Relaxed structures from a DFT study of the aqueous equilibrium [Pd(H2O)4]²⁺ ⇌ [Pd(OH)(H2O)3]⁺ + H⁺

They can include metastable forms and fragments. Learned potentials proposed many of the starting structures.

A dissolved species (8 H, 4 O and 1 Pd atoms, charge +2, singlet), relaxed in B3LYP-D4 in a continuum of water:
13
pbc="F F F"
Pd -0.069 0.004 0.021
O -1.58 -1.316 -0.349
O -0.87 1.298 -1.334
O 1.4 1.358 0.426
O 0.696 -1.34 1.345
H 0.006 -1.763 1.89
H -2.307 -0.93 -0.873
H -0.474 2.189 -1.284
H -1.273 -2.095 -0.851
H 1.662 1.373 1.366
H 2.216 1.171 -0.075
H 1.332 -0.948 1.972
H -0.739 0.999 -2.254

A dissolved species (8 H, 4 O and 1 Pd atoms, charge +2, singlet), relaxed in B3LYP-D4 in a continuum of water:
13
pbc="F F F"
Pd 0.056 0.05 0.007
O -0.193 0.024 -2.016
O 0.365 0.05 2.022
O 2.067 -0.099 -0.3
O -1.945 0.262 0.333
H -2.394 0.808 -0.34
H -0.412 0.374 2.516
H 2.59 0.025 0.515
H 0.468 0.57 -2.482
H 2.322 -0.974 -0.649
H -2.407 -0.598 0.328
H 0.548 -0.842 2.372
H -1.065 0.35 -2.307

A dissolved species (8 H, 4 O and 1 Pd atoms, charge +2, singlet), relaxed in B3LYP-D4 in a continuum of water:
13
pbc="F F F"
Pd -0.086 -0.037 0.038
O 1.339 -0.707 -1.254
O -0.962 -1.878 -0.011
O -1.578 0.573 1.288
O 0.751 1.814 0.185
H 1.587 1.804 0.689
H -1.9 -1.845 -0.278
H -1.736 -0.051 2.021
H 2.245 -0.538 -0.934
H 1.283 -0.277 -2.128
H -0.525 -2.487 -0.636
H -1.392 1.436 1.705
H 0.972 2.194 -0.686

A dissolved species with 12 outer waters (32 H, 16 O and 1 Pd atoms, charge +2, singlet), relaxed in B3LYP-D4 in a continuum of water:
49
pbc="F F F"
Pd -0.632 -1.142 0.351
O 0.316 -1.532 -1.417
O -2.101 -2.481 -0.093
O -1.567 -0.881 2.136
O 0.784 0.224 0.875
H 1.556 -0.273 1.278
H -2.987 -2.022 -0.014
H -0.855 -0.896 2.845
H 1.292 -1.704 -1.241
H 0.236 -0.739 -2.026
H -2.017 -2.832 -1.025
H -1.973 0.039 2.183
H 1.136 0.758 0.086
O -2.467 1.596 2.357
H -1.575 1.939 2.604
H -2.671 2.01 1.504
O -1.494 -3.38 -2.52
H -1.989 -3.01 -3.268
H -0.695 -2.819 -2.44
O 2.629 -1.35 1.908
H 2.827 -1.751 1.028
H 3.463 -0.959 2.209
O 1.366 4.216 -0.215
H 1.799 4.906 -0.743
H 0.44 4.5 -0.156
O -0.173 0.622 -2.863
H -0.144 0.593 -3.831
H -1.127 0.727 -2.607
O 1.646 1.652 -1.111
H 1.534 2.604 -0.865
H 1.006 1.454 -1.833
O -2.734 0.758 -1.98
H -2.922 1.559 -1.466
H -2.892 0.028 -1.358
O 4.019 0.334 -1.421
H 4.349 0.428 -2.328
H 3.211 0.902 -1.376
O 0.448 -0.81 3.888
H 0.528 0.164 3.871
H 1.197 -1.122 3.345
O -4.4 -1.198 0.271
H -4.257 -0.385 0.783
H -4.916 -0.919 -0.503
O 2.837 -1.986 -0.769
H 3.359 -1.193 -1.074
H 3.26 -2.762 -1.168
O 0.178 1.933 2.99
H 0.713 2.741 3.025
H 0.459 1.459 2.176

A dissolved species with 12 outer waters (32 H, 16 O and 1 Pd atoms, charge +2, singlet), relaxed in B3LYP-D4 in a continuum of water:
49
pbc="F F F"
Pd 0.878 0.123 0.275
O 2.703 0.221 -0.649
O 0.762 -1.872 -0.121
O -0.987 0.074 1.075
O 1.039 2.106 0.728
H 1.456 2.585 -0.037
H -0.121 -2.094 -0.572
H -1.208 -0.668 1.737
H 2.782 1.114 -1.088
H 2.766 -0.483 -1.345
H 1.457 -2.094 -0.802
H -1.239 0.967 1.451
H 0.145 2.501 0.942
O 2.488 -2.014 -2.145
H 3.176 -2.689 -2.251
H 1.761 -2.237 -2.788
O 4.664 4.411 -1.053
H 5.442 3.942 -0.712
H 4.5 5.114 -0.404
O -1.982 -3.976 0.979
H -2.559 -4.733 1.161
H -1.055 -4.28 1.15
O -2.604 0.071 -1.197
H -2.028 0.083 -0.399
H -2.035 0.397 -1.912
O -1.471 -2.539 -1.296
H -2.043 -1.742 -1.317
H -1.83 -3.125 -0.587
O 0.271 -2.678 -3.533
H -0.063 -2.058 -4.199
H -0.401 -2.673 -2.817
O 2.533 2.776 -1.39
H 3.31 3.382 -1.269
H 2.143 3.001 -2.249
O -3.47 2.652 -0.306
H -3.29 1.773 -0.707
H -3.401 3.282 -1.04
O 0.68 -4.234 1.473
H 1.204 -4.9 1.003
H 0.853 -3.394 0.998
O -2.019 3.934 3.821
H -1.404 4.659 4.016
H -1.975 3.361 4.604
O -1.421 2.624 1.498
H -1.636 3.1 2.337
H -2.17 2.767 0.865
O -1.701 -1.82 2.669
H -1.011 -2.099 3.291
H -1.886 -2.617 2.113

A dissolved species with 12 outer waters (32 H, 16 O and 1 Pd atoms, charge +2, singlet), relaxed in B3LYP-D4 in a continuum of water:
49
pbc="F F F"
Pd -1.203 0.355 0.72
O 0.312 -0.45 -0.374
O -2.403 -1.182 0.11
O -2.776 1.175 1.716
O -0.005 1.853 1.398
H 0.8 1.482 1.89
H -3.378 -0.986 0.062
H -3.347 0.506 2.203
H 1.125 -0.719 0.165
H 0.632 0.196 -1.083
H -2.121 -1.521 -0.781
H -2.485 1.869 2.373
H 0.337 2.417 0.629
O 2.541 -3.772 1.679
H 2.669 -3.884 2.635
H 1.709 -4.236 1.491
O 2.459 -1.133 0.939
H 3.242 -0.959 0.354
H 2.498 -2.083 1.206
O -4.444 -0.549 2.806
H -4.035 -1.353 3.161
H -4.819 -0.811 1.937
O 0.767 3.278 -0.647
H 1.625 3.714 -0.527
H 0.913 2.586 -1.34
O -1.714 3.109 3.208
H -1.521 2.886 4.133
H -0.9 2.88 2.713
O 4.539 -0.471 -0.67
H 4.225 -0.215 -1.568
H 5.198 -1.165 -0.82
O -1.219 -1.914 -2.184
H -1.143 -2.844 -2.448
H -0.403 -1.702 -1.685
O 1.987 0.826 2.724
H 2.758 1.408 2.796
H 2.268 0.08 2.133
O 1.02 1.159 -2.313
H 0.338 0.915 -2.99
H 1.896 0.89 -2.675
O -5.067 -0.844 0.114
H -5.438 -0.026 -0.254
H -5.562 -1.565 -0.309
O -1.017 0.287 -3.902
H -1.154 -0.564 -3.428
H -0.799 0.039 -4.813
O 3.53 0.349 -3.138
H 4.063 1.05 -3.548
H 3.505 -0.362 -3.799
